Relaxed structures from a DFT study of S on As's site at the As core of the perfect 60° dislocation in GaAs (F-43m)

They can include metastable forms and reference structures, such as a clean host or a free molecule. Learned potentials proposed many of the starting structures, and made any amorphous part.

The defect in the dipole's cell (As287Ga288S, net moment 1 μB), relaxed in r2SCAN:
576
Lattice="18.9511 -19.7375 -0.8986 22.6495 19.7375 0.508 0 0 16.0337" pbc="T T T"
As 24.82 -0.431 -0.23
As 23.015 -3.708 0.008
Ga 18.323 -2.878 -0.011
Ga 25.322 -2.869 0.009
Ga 23.183 -6.171 0.139
As 16.079 -3.751 0.075
As 20.642 -16.856 0.21
Ga 23.019 -16.022 0.208
As 23.188 -13.557 0.235
As 25.608 -10.278 0.229
Ga 20.928 -9.451 0.221
As 20.874 -6.991 0.161
As 27.959 -6.922 0.205
Ga 16.269 -6.191 0.22
As 30.342 -3.436 0.183
Ga 16.121 -16.034 0.268
As 16.275 -13.579 0.327
Ga 25.553 -12.767 0.252
Ga 18.578 -12.739 0.266
As 18.624 -10.283 0.266
Ga 27.954 -9.439 0.271
Ga 30.302 -5.988 0.277
Ga 14.069 -9.485 0.385
As 14.015 -7.061 0.393
Ga 11.653 -3.015 0.423
As 11.147 -0.645 0.389
As 11.777 -10.272 0.502
Ga 32.881 -2.737 0.495
Ga 9.465 -6.38 0.631
As 7.157 -7.054 0.732
As 9.487 -3.998 0.748
As 40.431 -0.432 0.663
As 33.514 -0.316 0.728
Ga 35.919 0.445 0.684
As 36.462 2.871 0.837
Ga 5.182 -2.848 0.878
Ga 32.134 3.967 1.01
Ga 34.437 7.052 0.956
As 5.713 -0.435 1.07
Ga 8.135 0.324 1.065
Ga 1.195 0.448 1.05
As 8.822 2.735 1.133
As 32.128 6.359 1.063
As 29.897 3.116 1.16
Ga 29.81 10.274 1.17
Ga 11.362 3.454 1.275
As 11.316 6.002 1.254
Ga 13.654 6.926 1.333
Ga 27.559 7.076 1.25
As 13.659 9.446 1.279
As 27.518 9.497 1.264
Ga 25.332 13.594 1.345
Ga 25.448 3.74 1.414
As 18.408 6.154 1.412
As 25.312 6.188 1.356
Ga 20.714 6.984 1.407
As 20.672 9.446 1.379
Ga 16.004 10.274 1.352
Ga 22.975 10.284 1.354
As 23.031 12.741 1.382
As 16.067 12.761 1.356
Ga 18.426 13.56 1.399
As 25.517 16.046 1.415
As 16.257 2.839 1.47
As 23.211 2.86 1.507
Ga 18.56 3.689 1.497
As 18.628 16.024 1.459
Ga 20.999 16.869 1.469
As 14.448 -0.537 1.556
As 21.361 -0.44 1.75
Ga 16.68 0.393 1.672
Ga 23.618 0.42 1.732
As 28.273 -0.356 1.773
As 19.51 -3.715 2.016
Ga 21.79 -2.881 1.98
Ga 30.275 0.894 2.043
As 26.605 -3.656 2.057
Ga 14.935 -2.923 2.074
Ga 28.953 -2.767 2.118
Ga 19.533 -16.02 2.223
Ga 22.038 -12.733 2.241
As 22.093 -10.268 2.228
Ga 24.425 -9.455 2.224
As 17.419 -7.01 2.225
As 24.39 -6.979 2.159
Ga 19.698 -6.169 2.156
Ga 26.718 -6.135 2.184
As 17.199 -16.88 2.259
As 19.708 -13.562 2.262
Ga 15.178 -12.73 2.345
As 29.12 -10.319 2.295
Ga 17.481 -9.457 2.274
As 31.479 -6.886 2.311
As 15.197 -10.295 2.375
Ga 12.872 -6.266 2.412
As 12.754 -3.853 2.402
Ga 10.636 -9.524 2.54
Ga 33.857 -6.119 2.456
As 34.023 -3.636 2.506
As 10.615 -7.124 2.601
Ga 36.458 -2.859 2.571
As 36.979 -0.428 2.679
Ga 39.355 0.423 2.677
Ga 6.068 -6.208 2.761
Ga 8.457 -3.087 2.802
Ga 32.571 0.723 2.773
As 6.161 -3.777 2.857
Ga 35.457 3.792 2.859
As 35.534 6.219 2.939
As 2.276 -0.41 3.045
As 33.168 3.083 2.982
As 9.051 -0.726 3.094
Ga 4.65 0.441 3.077
As 5.203 2.865 3.105
Ga 7.651 3.615 3.135
Ga 30.992 7.112 3.093
As 30.963 9.515 3.15
Ga 28.761 3.906 3.18
As 7.761 6.107 3.16
As 28.713 6.315 3.238
Ga 10.14 6.891 3.237
As 12.673 2.71 3.317
Ga 12.49 10.323 3.263
Ga 26.39 10.307 3.284
As 26.423 12.744 3.332
Ga 13.151 0.245 3.439
As 26.597 2.913 3.423
Ga 14.993 3.642 3.432
As 14.881 6.125 3.361
As 21.883 6.16 3.416
Ga 17.209 6.969 3.403
Ga 24.161 7.006 3.365
As 17.183 9.445 3.365
As 24.112 9.457 3.351
Ga 19.511 10.266 3.383
As 19.576 12.732 3.4
Ga 21.903 13.568 3.397
Ga 24.442 16.895 3.44
As 19.768 2.859 3.525
Ga 22.042 3.704 3.497
As 22.109 16.026 3.459
As 17.898 -0.443 3.723
Ga 20.16 0.413 3.715
Ga 27.044 0.494 3.726
As 24.819 -0.432 3.779
As 23.01 -3.708 4.015
Ga 18.338 -2.877 4.005
Ga 25.319 -2.87 4.017
Ga 23.181 -6.171 4.147
As 16.101 -3.751 4.094
As 20.644 -16.858 4.217
Ga 23.021 -16.025 4.214
As 23.189 -13.56 4.243
As 25.608 -10.281 4.238
Ga 20.926 -9.45 4.229
As 20.873 -6.99 4.168
As 27.959 -6.922 4.213
Ga 16.269 -6.192 4.23
As 30.342 -3.436 4.191
Ga 16.119 -16.032 4.276
As 16.273 -13.578 4.335
Ga 25.555 -12.772 4.261
Ga 18.576 -12.737 4.273
As 18.621 -10.282 4.273
Ga 27.954 -9.441 4.28
Ga 30.302 -5.988 4.285
Ga 14.068 -9.482 4.394
As 14.013 -7.059 4.398
Ga 11.645 -3.015 4.424
As 11.14 -0.644 4.393
As 11.783 -10.289 4.52
Ga 32.88 -2.736 4.503
Ga 9.47 -6.37 4.63
As 7.161 -7.052 4.735
As 40.434 -0.432 4.671
As 33.513 -0.315 4.736
Ga 35.918 0.449 4.692
As 9.475 -3.988 4.76
As 36.459 2.876 4.844
Ga 5.171 -2.851 4.888
Ga 32.133 3.965 5.019
Ga 34.44 7.041 4.97
As 5.711 -0.439 5.082
Ga 8.131 0.336 5.074
Ga 1.2 0.445 5.056
As 8.822 2.742 5.146
As 32.128 6.356 5.072
As 29.896 3.113 5.168
Ga 29.81 10.276 5.175
Ga 11.36 3.455 5.282
As 11.317 6.003 5.263
Ga 13.654 6.927 5.342
Ga 27.558 7.076 5.258
As 13.66 9.446 5.287
As 27.519 9.497 5.272
Ga 25.447 3.74 5.422
As 18.407 6.153 5.42
As 25.312 6.187 5.365
Ga 20.712 6.983 5.416
As 20.67 9.445 5.388
Ga 16.005 10.274 5.361
Ga 22.973 10.282 5.363
As 23.028 12.74 5.391
As 16.068 12.761 5.364
Ga 18.427 13.561 5.407
Ga 25.329 13.592 5.353
As 25.508 16.044 5.431
As 16.255 2.837 5.478
As 23.211 2.86 5.516
Ga 18.558 3.688 5.505
As 18.634 16.024 5.467
Ga 21.008 16.868 5.478
As 14.446 -0.54 5.56
Ga 16.677 0.391 5.68
Ga 23.618 0.42 5.741
As 21.361 -0.44 5.759
As 28.273 -0.358 5.782
As 19.515 -3.715 6.033
Ga 21.794 -2.881 5.992
As 26.604 -3.656 6.064
Ga 14.936 -2.924 6.081
Ga 28.952 -2.768 6.126
Ga 30.275 0.891 6.053
Ga 19.532 -16.02 6.228
Ga 22.037 -12.733 6.247
As 22.092 -10.268 6.234
Ga 24.424 -9.455 6.231
As 17.42 -7.011 6.234
As 24.389 -6.979 6.166
Ga 19.7 -6.169 6.165
Ga 26.717 -6.136 6.192
As 17.199 -16.88 6.265
As 19.708 -13.562 6.269
As 29.12 -10.321 6.304
Ga 17.482 -9.458 6.284
As 31.479 -6.887 6.32
Ga 15.177 -12.73 6.354
As 15.198 -10.295 6.383
Ga 12.872 -6.267 6.419
As 12.754 -3.854 6.402
Ga 10.636 -9.525 6.548
Ga 33.856 -6.119 6.464
As 34.023 -3.637 6.513
As 10.615 -7.125 6.603
Ga 36.457 -2.859 6.576
As 36.979 -0.427 6.684
Ga 39.355 0.424 6.682
Ga 6.069 -6.209 6.76
Ga 8.458 -3.088 6.809
Ga 32.571 0.723 6.783
As 6.162 -3.778 6.867
Ga 35.457 3.79 6.872
As 33.168 3.083 6.992
As 35.535 6.216 6.956
As 9.054 -0.727 7.101
As 2.274 -0.411 7.056
Ga 4.646 0.439 7.082
As 5.201 2.863 7.115
Ga 7.649 3.611 7.149
Ga 30.992 7.111 7.1
Ga 28.762 3.905 7.188
As 7.761 6.103 7.173
As 28.713 6.314 7.245
Ga 10.14 6.888 7.247
As 30.963 9.514 7.155
As 12.671 2.708 7.325
Ga 12.489 10.321 7.271
Ga 26.39 10.307 7.291
As 26.424 12.743 7.339
Ga 13.147 0.244 7.44
As 26.598 2.912 7.432
Ga 14.992 3.64 7.44
As 14.88 6.123 7.369
As 21.882 6.159 7.425
Ga 17.208 6.968 7.411
Ga 24.161 7.006 7.373
As 17.182 9.444 7.374
As 24.112 9.456 7.359
Ga 19.51 10.266 7.393
As 19.575 12.732 7.409
Ga 21.902 13.568 7.406
As 19.766 2.857 7.534
Ga 22.041 3.703 7.505
As 22.111 16.026 7.474
Ga 24.447 16.894 7.457
As 17.895 -0.445 7.731
Ga 20.158 0.411 7.723
Ga 27.045 0.494 7.735
As 24.82 -0.432 7.787
As 23.015 -3.709 8.025
Ga 18.332 -2.878 8.017
Ga 25.322 -2.87 8.026
As 16.091 -3.752 8.108
As 20.641 -16.856 8.225
Ga 23.018 -16.022 8.221
As 25.607 -10.278 8.246
Ga 20.928 -9.451 8.237
As 20.874 -6.991 8.177
As 27.959 -6.922 8.221
Ga 16.272 -6.192 8.239
Ga 23.183 -6.172 8.155
As 30.342 -3.436 8.199
Ga 16.121 -16.034 8.283
As 16.275 -13.579 8.342
As 23.188 -13.557 8.251
Ga 25.553 -12.768 8.268
Ga 18.578 -12.739 8.281
As 18.623 -10.283 8.281
Ga 27.954 -9.44 8.288
Ga 30.302 -5.988 8.294
Ga 14.069 -9.484 8.403
As 14.016 -7.061 8.402
Ga 11.654 -3.011 8.418
As 11.14 -0.642 8.405
As 11.78 -10.278 8.536
Ga 32.88 -2.737 8.511
Ga 9.468 -6.379 8.627
As 7.159 -7.056 8.738
As 40.43 -0.432 8.678
As 33.514 -0.316 8.745
Ga 35.919 0.445 8.7
As 9.487 -3.997 8.77
Ga 5.194 -2.857 8.905
As 36.462 2.871 8.853
Ga 32.133 3.966 9.028
Ga 34.438 7.048 8.984
As 5.703 -0.439 9.094
Ga 8.121 0.318 9.078
Ga 1.194 0.448 9.062
As 32.128 6.359 9.081
As 8.818 2.725 9.162
As 29.896 3.116 9.178
Ga 29.81 10.272 9.179
Ga 11.357 3.442 9.293
As 11.315 5.994 9.273
Ga 27.559 7.075 9.266
As 13.658 9.443 9.296
As 27.519 9.496 9.279
Ga 25.448 3.74 9.431
As 18.406 6.151 9.429
As 25.312 6.187 9.373
Ga 13.652 6.922 9.35
Ga 20.712 6.982 9.425
As 20.671 9.445 9.397
Ga 16.003 10.272 9.369
Ga 22.974 10.282 9.372
As 23.03 12.74 9.4
As 16.066 12.76 9.373
Ga 18.425 13.56 9.415
Ga 25.331 13.593 9.359
As 25.524 16.044 9.449
As 16.254 2.833 9.486
As 23.211 2.86 9.524
Ga 18.558 3.686 9.514
As 18.627 16.024 9.475
Ga 20.998 16.868 9.484
As 14.441 -0.543 9.569
Ga 16.675 0.388 9.689
Ga 23.619 0.42 9.749
As 21.362 -0.441 9.767
As 28.274 -0.356 9.79
As 19.517 -3.716 10.04
Ga 21.795 -2.881 10
As 26.606 -3.656 10.074
Ga 14.929 -2.922 10.099
Ga 28.954 -2.767 10.135
Ga 30.276 0.893 10.061
Ga 19.532 -16.019 10.238
As 22.093 -10.267 10.243
Ga 24.424 -9.454 10.24
As 17.423 -7.014 10.242
As 24.39 -6.978 10.175
Ga 19.702 -6.17 10.174
Ga 26.718 -6.135 10.201
As 17.199 -16.88 10.274
As 19.708 -13.561 10.278
Ga 22.038 -12.732 10.256
As 29.12 -10.321 10.311
Ga 17.485 -9.46 10.291
As 31.478 -6.887 10.328
Ga 15.18 -12.733 10.362
As 15.201 -10.297 10.39
Ga 12.886 -6.276 10.425
As 12.736 -3.866 10.408
Ga 33.856 -6.12 10.472
As 34.021 -3.637 10.522
Ga 10.632 -9.515 10.568
As 10.617 -7.102 10.612
Ga 36.455 -2.86 10.586
As 36.979 -0.429 10.694
Ga 39.354 0.423 10.692
Ga 6.066 -6.221 10.76
Ga 8.472 -3.092 10.803
Ga 32.571 0.722 10.79
As 6.181 -3.793 10.897
Ga 35.458 3.787 10.878
As 33.169 3.082 10.999
As 35.537 6.213 10.962
As 9.043 -0.74 11.126
As 2.266 -0.409 11.062
Ga 4.635 0.448 11.088
As 5.197 2.868 11.122
Ga 30.993 7.113 11.11
Ga 7.644 3.619 11.154
Ga 28.762 3.908 11.198
As 7.759 6.108 11.178
As 30.963 9.519 11.164
As 12.666 2.691 11.339
As 28.714 6.319 11.254
Ga 10.139 6.889 11.253
Ga 12.489 10.321 11.279
Ga 26.393 10.305 11.299
As 26.421 12.742 11.348
As 26.598 2.915 11.441
Ga 14.99 3.629 11.45
As 14.877 6.115 11.378
As 21.884 6.16 11.433
Ga 17.206 6.963 11.42
Ga 24.162 7.006 11.382
As 17.18 9.441 11.382
As 24.113 9.457 11.368
Ga 19.508 10.264 11.4
As 19.573 12.73 11.417
Ga 21.9 13.567 11.413
Ga 13.153 0.227 11.462
As 19.768 2.858 11.542
Ga 22.043 3.703 11.513
As 22.101 16.026 11.478
Ga 24.431 16.896 11.457
As 17.899 -0.445 11.738
Ga 20.161 0.412 11.731
Ga 27.045 0.496 11.743
As 24.821 -0.431 11.795
As 23.015 -3.708 12.034
Ga 18.336 -2.877 12.023
Ga 25.323 -2.869 12.035
As 16.097 -3.755 12.112
As 20.641 -16.855 12.234
Ga 23.017 -16.021 12.231
Ga 20.929 -9.451 12.246
As 20.875 -6.991 12.186
As 27.959 -6.922 12.23
Ga 16.276 -6.195 12.246
Ga 23.184 -6.171 12.164
As 30.342 -3.436 12.208
Ga 16.121 -16.034 12.293
As 23.187 -13.557 12.26
Ga 25.552 -12.767 12.277
Ga 18.579 -12.739 12.29
As 18.624 -10.283 12.291
As 25.607 -10.277 12.254
Ga 27.954 -9.44 12.296
Ga 30.302 -5.988 12.302
As 16.276 -13.58 12.352
Ga 14.074 -9.489 12.41
As 14.02 -7.066 12.412
Ga 11.653 -3.025 12.433
As 11.126 -0.667 12.414
As 11.785 -10.286 12.538
Ga 32.88 -2.737 12.52
Ga 9.477 -6.36 12.639
As 7.167 -7.021 12.75
As 40.429 -0.432 12.687
Ga 35.918 0.445 12.709
S 9.464 -3.981 12.763
As 33.514 -0.316 12.753
Ga 5.156 -2.842 12.898
As 36.462 2.871 12.862
Ga 32.134 3.965 13.036
Ga 34.44 7.041 12.988
As 5.689 -0.431 13.099
Ga 8.098 0.34 13.089
Ga 1.193 0.449 13.073
As 32.129 6.357 13.089
As 8.814 2.739 13.162
As 29.897 3.115 13.186
Ga 29.829 10.292 13.191
Ga 11.36 3.451 13.303
As 11.315 5.999 13.28
Ga 27.567 7.088 13.275
As 13.658 9.443 13.304
As 27.532 9.514 13.288
Ga 25.451 3.746 13.439
As 18.406 6.151 13.437
As 25.319 6.195 13.382
Ga 13.653 6.923 13.358
Ga 20.712 6.983 13.432
As 20.67 9.445 13.405
Ga 16.003 10.272 13.377
Ga 22.973 10.282 13.38
As 23.028 12.74 13.408
As 16.066 12.76 13.381
Ga 18.425 13.559 13.424
Ga 25.328 13.592 13.368
As 25.501 16.045 13.446
As 16.255 2.833 13.496
As 23.214 2.864 13.532
Ga 18.559 3.686 13.522
As 18.627 16.023 13.483
Ga 20.998 16.868 13.493
As 14.446 -0.539 13.581
Ga 16.681 0.388 13.696
As 21.363 -0.438 13.775
As 28.273 -0.357 13.799
Ga 23.62 0.423 13.758
As 19.517 -3.715 14.047
Ga 21.796 -2.879 14.009
As 26.606 -3.656 14.082
Ga 14.91 -2.928 14.083
Ga 28.954 -2.767 14.143
Ga 30.276 0.893 14.07
Ga 19.532 -16.019 14.247
Ga 24.425 -9.454 14.249
As 24.39 -6.978 14.184
Ga 19.702 -6.169 14.182
Ga 26.718 -6.135 14.21
As 17.199 -16.88 14.284
As 19.708 -13.561 14.287
Ga 22.038 -12.732 14.266
As 22.093 -10.267 14.253
As 29.12 -10.32 14.32
Ga 17.485 -9.46 14.301
As 17.423 -7.013 14.252
As 31.478 -6.887 14.336
Ga 15.18 -12.732 14.371
As 15.201 -10.296 14.401
Ga 12.887 -6.283 14.434
As 12.72 -3.874 14.419
Ga 33.856 -6.12 14.481
As 34.022 -3.637 14.53
Ga 10.628 -9.507 14.552
As 10.612 -7.091 14.62
Ga 36.455 -2.86 14.595
As 36.979 -0.429 14.703
Ga 39.354 0.423 14.701
Ga 6.07 -6.217 14.789
Ga 32.571 0.723 14.799
As 6.159 -3.784 14.86
Ga 8.436 -3.06 14.876
Ga 35.458 3.787 14.887
As 33.169 3.082 15.008
As 35.537 6.213 14.97
As 9.074 -0.716 15.095
As 2.267 -0.408 15.072
Ga 4.637 0.447 15.107
As 5.198 2.868 15.132
Ga 30.993 7.114 15.117
Ga 7.645 3.619 15.164
Ga 28.762 3.909 15.205
As 7.76 6.109 15.187
As 30.963 9.52 15.175
As 12.675 2.708 15.344
As 28.714 6.319 15.262
Ga 10.139 6.89 15.263
Ga 12.489 10.322 15.287
Ga 26.394 10.307 15.309
As 26.598 2.915 15.449
As 14.881 6.123 15.386
As 21.884 6.161 15.441
Ga 17.209 6.968 15.428
Ga 24.162 7.007 15.39
As 17.182 9.444 15.39
As 24.114 9.458 15.375
Ga 19.51 10.266 15.409
As 19.574 12.732 15.425
As 26.423 12.745 15.355
Ga 21.901 13.568 15.422
Ga 13.16 0.245 15.47
Ga 14.995 3.64 15.458
Ga 22.043 3.704 15.521
As 22.101 16.026 15.487
Ga 24.432 16.897 15.468
As 19.768 2.858 15.55
As 17.897 -0.443 15.747
Ga 20.16 0.412 15.739
Ga 27.045 0.496 15.752
